Relaxed structures: Fm-3m SrF2(111) on P4/nmm Ba2OTe(001)

5 cells of SrF2(111) on 3 of Ba2OTe(001), with [1-21] along [110]; the film is strained by +4.8% and +0.8% in the plane and −2.3% along its normal. The learned potential PET-MAD placed the film on the substrate, for up to three pairs of terminations. DFT then relaxed up to 6 Å on each side of the interface, with the rest of the substrate held and the rest of the film rigid, and the same atoms of each slab alone.

The interface (24 Ba, 60 F, 12 O, 30 Sr and 12 Te atoms), relaxed in r2SCAN+rVV10:
138
Lattice="5.0417 5.0417 0 -10.0835 5.0417 0 0 0 50.4" pbc="T T F"
Ba -5.038 2.524 6.71
Ba 0.003 2.524 6.71
Ba -5.038 7.565 6.71
Te -7.561 5.045 7.031
Te -2.519 5.045 7.031
Te 2.523 5.045 7.031
O -5.037 2.526 9.09
O 0.005 2.526 9.09
O -5.037 7.567 9.09
Ba -2.528 2.521 9.991
Ba 2.514 2.521 9.991
Ba -5.048 5.042 9.996
Ba -0.006 5.042 9.996
Ba 5.036 5.042 9.996
Ba -2.528 7.563 9.991
O -7.563 5.042 10.872
O -2.521 5.042 10.872
O 2.521 5.042 10.872
Te -5.042 2.521 12.957
Te 0 2.521 12.957
Te -5.042 7.563 12.957
Ba -7.563 5.042 13.311
Ba -2.521 5.042 13.311
Ba 2.521 5.042 13.311
Ba -5.042 2.521 16.625
Ba 0 2.521 16.625
Ba -5.042 7.563 16.625
Te -7.563 5.042 16.979
Te -2.521 5.042 16.979
Te 2.521 5.042 16.979
O -5.042 2.521 19.064
O 0 2.521 19.064
O -5.042 7.563 19.064
Ba -2.511 2.533 19.948
Ba -10.067 5.048 19.946
Ba 0.016 5.051 19.937
Ba -7.551 7.572 19.936
Ba -5.019 5.051 19.976
Ba -2.508 7.58 19.974
O 2.545 5.06 20.791
O -7.533 5.064 20.868
O -2.489 5.064 20.875
Te 0.008 2.515 22.907
Te -4.996 2.508 22.963
Te -5.049 7.598 22.96
Ba 2.531 5.041 23.21
Ba -2.431 5.041 23.267
Ba -7.557 5.117 23.264
F -1.027 4.789 25.826
F 3.131 5.59 25.81
F -7.758 6.466 25.821
F -4.859 3.744 26.284
F -3.742 7.664 26.264
Sr -0.169 2.285 26.527
Sr 0.78 6.4 26.649
Sr -6.133 8.273 26.635
Sr -7.167 4.284 26.904
Sr -3.202 5.363 26.914
F 1.492 3.943 27.366
F -2.439 2.945 27.473
F -9.589 5.047 27.466
F -5.554 6.051 27.613
F -1.444 6.982 27.619
F -0.154 2.292 29.108
F 0.874 6.299 29.133
F -6.233 8.365 29.128
F -7.237 4.307 29.278
F -3.185 5.297 29.285
Sr -2.485 2.935 29.947
Sr 1.519 3.966 29.896
Sr -9.597 5.005 29.943
Sr -5.544 6.018 30.018
Sr -1.473 6.991 30.021
F -4.854 3.644 30.751
F -0.821 4.652 30.751
F 3.212 5.661 30.751
F -7.879 6.669 30.751
F -3.846 7.678 30.751
F -2.516 2.961 32.44
F 1.517 3.969 32.44
F -9.575 4.977 32.44
F -5.541 5.986 32.44
F -1.508 6.994 32.44
Sr -4.862 3.639 33.224
Sr -0.828 4.648 33.224
Sr 3.205 5.656 33.224
Sr -7.887 6.664 33.224
Sr -3.853 7.673 33.224
F -0.149 2.3 34.009
F -7.207 4.316 34.009
F -3.174 5.325 34.009
F 0.86 6.333 34.009
F -6.199 8.35 34.009
F -4.869 3.633 35.698
F -0.836 4.641 35.698
F 3.198 5.649 35.698
F -7.894 6.658 35.698
F -3.861 7.666 35.698
Sr -0.156 2.295 36.482
Sr -7.214 4.312 36.482
Sr -3.181 5.32 36.482
Sr 0.852 6.328 36.482
Sr -6.206 8.345 36.482
F -2.501 2.972 37.267
F 1.532 3.98 37.267
F -9.56 4.989 37.267
F -5.527 5.997 37.267
F -1.493 7.005 37.267
F -0.163 2.288 38.955
F -7.222 4.305 38.955
F -3.188 5.313 38.955
F 0.845 6.322 38.955
F -6.213 8.338 38.955
Sr -2.514 2.968 39.741
Sr 1.519 3.976 39.741
Sr -9.572 4.985 39.741
Sr -5.539 5.993 39.741
Sr -1.506 7.001 39.741
F -4.853 3.645 40.534
F -0.82 4.654 40.534
F 3.214 5.662 40.534
F -7.878 6.67 40.534
F -3.845 7.679 40.534
F -2.527 2.946 42.191
F 1.506 3.954 42.191
F -9.586 4.963 42.191
F -5.552 5.971 42.191
F -1.519 6.979 42.191
Sr -4.873 3.624 42.98
Sr -0.839 4.633 42.98
Sr 3.194 5.641 42.98
Sr -7.898 6.649 42.98
Sr -3.864 7.658 42.98
F -0.168 2.277 43.736
F -7.227 4.294 43.736
F -3.193 5.302 43.736
F 0.84 6.31 43.736
F -6.218 8.327 43.736

The strained slab of Fm-3m SrF2(111) alone (60 F and 30 Sr atoms), relaxed in r2SCAN+rVV10:
90
Lattice="5.0417 5.0417 0 -10.0835 5.0417 0 0 0 32" pbc="T T F"
F -4.801 3.687 7.115
F -0.768 4.694 7.119
F 3.269 5.701 7.118
F -7.827 6.713 7.118
F -3.793 7.721 7.117
Sr -0.101 2.338 7.874
Sr -7.16 4.354 7.876
Sr -3.127 5.362 7.874
Sr 0.906 6.372 7.876
Sr -6.152 8.388 7.875
F -2.445 3.016 8.663
F 1.589 4.029 8.663
F -9.499 5.035 8.665
F -5.47 6.042 8.665
F -1.433 7.052 8.663
F -0.118 2.322 10.32
F -7.175 4.335 10.32
F -3.143 5.348 10.318
F 0.891 6.354 10.32
F -6.168 8.371 10.32
Sr -2.465 3.001 11.115
Sr 1.566 4.008 11.114
Sr -9.525 5.018 11.115
Sr -5.49 6.026 11.115
Sr -1.457 7.036 11.114
F -4.81 3.679 11.9
F -0.776 4.687 11.9
F 3.257 5.695 11.9
F -7.835 6.704 11.9
F -3.801 7.712 11.9
F -2.471 2.995 13.589
F 1.562 4.003 13.589
F -9.53 5.012 13.589
F -5.497 6.02 13.589
F -1.463 7.029 13.589
Sr -4.817 3.674 14.373
Sr -0.784 4.682 14.373
Sr 3.25 5.691 14.373
Sr -7.842 6.699 14.373
Sr -3.808 7.707 14.373
F -0.104 2.334 15.158
F -7.162 4.351 15.158
F -3.129 5.359 15.158
F 0.904 6.368 15.158
F -6.154 8.384 15.158
F -4.824 3.667 16.846
F -0.791 4.676 16.846
F 3.242 5.684 16.846
F -7.849 6.692 16.846
F -3.816 7.701 16.846
Sr -0.111 2.329 17.631
Sr -7.17 4.346 17.631
Sr -3.136 5.355 17.631
Sr 0.897 6.363 17.631
Sr -6.161 8.38 17.631
F -2.457 3.006 18.415
F 1.577 4.015 18.415
F -9.515 5.023 18.415
F -5.482 6.032 18.415
F -1.448 7.04 18.415
F -0.119 2.323 20.104
F -7.177 4.34 20.104
F -3.144 5.348 20.104
F 0.89 6.356 20.104
F -6.169 8.373 20.104
Sr -2.469 3.002 20.89
Sr 1.564 4.011 20.89
Sr -9.528 5.019 20.89
Sr -5.494 6.027 20.89
Sr -1.461 7.036 20.89
F -4.809 3.68 21.683
F -0.775 4.688 21.683
F 3.258 5.697 21.683
F -7.834 6.705 21.683
F -3.8 7.713 21.683
F -2.482 2.981 23.34
F 1.551 3.989 23.34
F -9.541 4.997 23.34
F -5.507 6.006 23.34
F -1.474 7.014 23.34
Sr -4.828 3.659 24.129
Sr -0.795 4.667 24.129
Sr 3.239 5.676 24.129
Sr -7.853 6.684 24.129
Sr -3.82 7.692 24.129
F -0.124 2.312 24.885
F -7.182 4.328 24.885
F -3.149 5.337 24.885
F 0.885 6.345 24.885
F -6.174 8.362 24.885
